AsAlS3 (P3m1)

AsAlS3 was built from SbAlS3 (P3m1; itself a randomly generated crystal) by replacing Sb by As.

The geometry is from PBE+D3(BJ) (VASP, 450 eV cutoff) under symmetry constraints. Single-point runs followed with G0W0@PBE (ABINIT). Values from the machine-learned potential MACE-MPA-0+D3(BJ) follow a separate relaxation.

Computing times, on virtual CPUs of a shared server
Method | k-points | One run
PBE+D3(BJ) (VASP) | 7×7×3 | not given
r2SCAN+D3(BJ) (GPAW) | 7×7×3 | 1.9 min on 2 CPUs
HSE06@PBE (GPAW) | 4×4×2 | 1.8 min on 1 CPU
G0W0@PBE (ABINIT) | 4×4×1 | not given
MACE-MPA-0+D3(BJ) | n/a | under 1 s on 1 CPU
One run is the wall time to compute the 5-atom cell from scratch, at fixed geometry with those k-points, plus any analysis of its bands, orbitals and charges, which differs between methods.

The G0W0@PBE k-mesh misses a band edge, which was reached by a step of 0.56 eV along the PBE+D3(BJ) bands. The formation energy's elemental references include the S8 molecule.

The crystal is trigonal, P3m1 (No. 156), with a = 3.634 Å, c = 9.044 Å. Its sites are Al 1b (1/3, 2/3, 0.596); S 1b (1/3, 2/3, 0.355), 1a (0, 0, 0.032), 1c (2/3, 1/3, 0.703); As 1c (2/3, 1/3, 0.181). Al has 4 S at 2.18 to 2.31 Å; As has 6 S at 2.49 to 2.62 Å.

Property | Method and value
Band gap (eV) | PBE+D3(BJ) gives 1.47, G0W0@PBE gives 2.05
Formation energy (eV/atom) | PBE+D3(BJ) gives −0.625, MACE-MPA-0+D3(BJ) gives −0.636
Volume per atom (Å³) | PBE+D3(BJ) gives 20.69, MACE-MPA-0+D3(BJ) gives 20.52
Mean static permittivity | PBE+D3(BJ) gives 27.8
Bulk modulus (GPa) | PBE+D3(BJ) gives 40, MACE-MPA-0+D3(BJ) gives 51
Mean electronic permittivity | PBE+D3(BJ) gives 9.65

In PBE+D3(BJ) the gap is indirect; the valence edge is mainly S p; the conduction edge is mainly As p and S s.

At 0 K, PBE+D3(BJ) finds no imaginary vibration at the zone centre.